Relaxed structures: Si0.90625Ge0.09375/Si0.40625Ge0.59375 on Si0.90625Ge0.09375(001)

Each layer is strained to the substrate's lattice, and an alloy is one quasirandom cell.

Bulk Si0.40625Ge0.59375, strained in its (001) plane (19 Ge and 13 Si atoms), relaxed in r2SCAN+rVV10:
32
Lattice="7.7103 0 0 0 7.7103 0 0 0 11.2603" pbc="T T T"
Si 3.859 3.853 0.645
Si 0.025 0 0.717
Si 3.832 0.003 0.671
Ge 7.705 3.856 0.693
Ge 5.773 0.025 2.078
Ge 5.743 3.829 2.102
Ge 1.966 3.864 2.079
Si 1.94 7.702 2.056
Ge 1.934 1.893 3.478
Si 5.774 1.921 3.507
Ge 1.962 5.819 3.502
Ge 5.749 5.787 3.531
Ge 3.876 1.915 4.915
Ge 7.687 1.918 4.911
Ge 0.012 5.79 4.934
Si 3.844 5.796 4.939
Ge 3.828 3.876 6.332
Ge 7.707 0.004 6.397
Ge 0.027 3.849 6.368
Ge 3.857 7.689 6.362
Si 1.943 0.024 7.769
Si 1.941 3.83 7.773
Ge 5.771 3.885 7.779
Si 5.766 7.684 7.774
Si 1.963 1.923 9.14
Ge 1.958 5.786 9.144
Ge 5.749 1.895 9.167
Si 5.752 5.816 9.172
Ge 0.035 1.894 10.545
Ge 7.688 5.818 10.549
Si 3.824 1.92 10.567
Si 3.874 5.791 10.571

A superlattice of the two layers (32 Ge and 64 Si atoms), relaxed in r2SCAN:
96
Lattice="7.7103 0 0 0 7.7103 0 0 0 33.2361" pbc="T T T"
Si 7.702 0.006 0.706
Si -0.001 3.85 0.701
Si 3.855 3.875 0.686
Si 3.863 7.691 0.703
Si 1.928 0.003 2.038
Si 1.931 3.852 2.044
Si 5.779 3.859 2.049
Si 5.782 7.707 2.064
Si 1.934 1.923 3.399
Si 5.776 1.931 3.408
Si 1.925 5.788 3.389
Si 5.784 5.78 3.418
Si 0.004 1.924 4.749
Si 3.85 1.924 4.767
Si 0.012 5.785 4.757
Si 3.842 5.786 4.756
Si 0.005 0.003 6.115
Si 0.03 3.852 6.094
Si 3.824 3.859 6.104
Si 3.849 7.705 6.125
Si 1.923 0.004 7.487
Si 1.922 3.851 7.485
Ge 5.787 3.876 7.461
Si 5.787 7.69 7.464
Si 1.902 5.782 8.83
Si 1.926 1.929 8.853
Ge 5.783 1.902 8.875
Si 5.808 5.807 8.85
Si 0.029 1.925 10.242
Si 3.824 1.927 10.24
Si 0.005 5.787 10.218
Ge 3.851 5.784 10.216
Si 3.843 0.02 11.6
Si 3.851 3.836 11.605
Si 0.003 3.86 11.583
Si 0.011 7.707 11.587
Si 5.782 0.005 12.929
Si 5.788 3.851 12.947
Si 1.922 3.858 12.952
Si 1.928 7.707 12.955
Si 1.924 1.926 14.301
Si 5.787 1.918 14.301
Si 1.932 5.785 14.31
Si 5.778 5.793 14.289
Si 7.704 5.811 15.641
Si 0.001 1.899 15.653
Si 3.855 1.923 15.654
Si 3.862 5.786 15.665
Si 3.84 0.004 17.02
Si 3.863 3.85 17.003
Ge 7.703 3.859 17.01
Si 0.016 7.706 17.027
Ge 5.78 0.018 18.422
Ge 5.752 3.835 18.446
Ge 1.958 3.858 18.416
Si 1.931 7.706 18.382
Ge 1.928 1.888 19.818
Si 5.781 1.921 19.844
Ge 1.958 5.821 19.833
Ge 5.754 5.787 19.881
Ge 3.878 1.913 21.25
Ge 7.687 1.916 21.258
Ge 0.017 5.791 21.282
Si 3.839 5.796 21.277
Ge 7.708 0.004 22.747
Ge 0.029 3.849 22.715
Ge 3.827 3.876 22.672
Ge 3.857 7.689 22.705
Si 1.945 0.025 24.116
Si 1.943 3.829 24.12
Ge 5.77 3.885 24.126
Si 5.765 7.683 24.121
Si 1.964 1.923 25.489
Ge 5.749 1.893 25.518
Ge 1.96 5.786 25.491
Si 5.752 5.817 25.521
Ge 0.037 1.893 26.897
Si 3.823 1.919 26.918
Si 3.874 5.792 26.921
Ge 7.689 5.819 26.9
Si 0.028 -0.001 28.334
Si 3.829 0.003 28.285
Si 3.859 3.853 28.253
Ge 7.707 3.857 28.306
Ge 5.771 0.028 29.689
Ge 5.74 3.826 29.712
Ge 1.97 3.868 29.692
Si 1.942 7.7 29.68
Ge 1.938 1.899 31.094
Si 5.77 1.922 31.121
Ge 1.965 5.814 31.131
Ge 5.745 5.788 31.135
Ge 3.877 1.918 32.546
Ge 7.687 1.926 32.525
Ge 0 5.785 32.552
Si 3.855 5.793 32.571
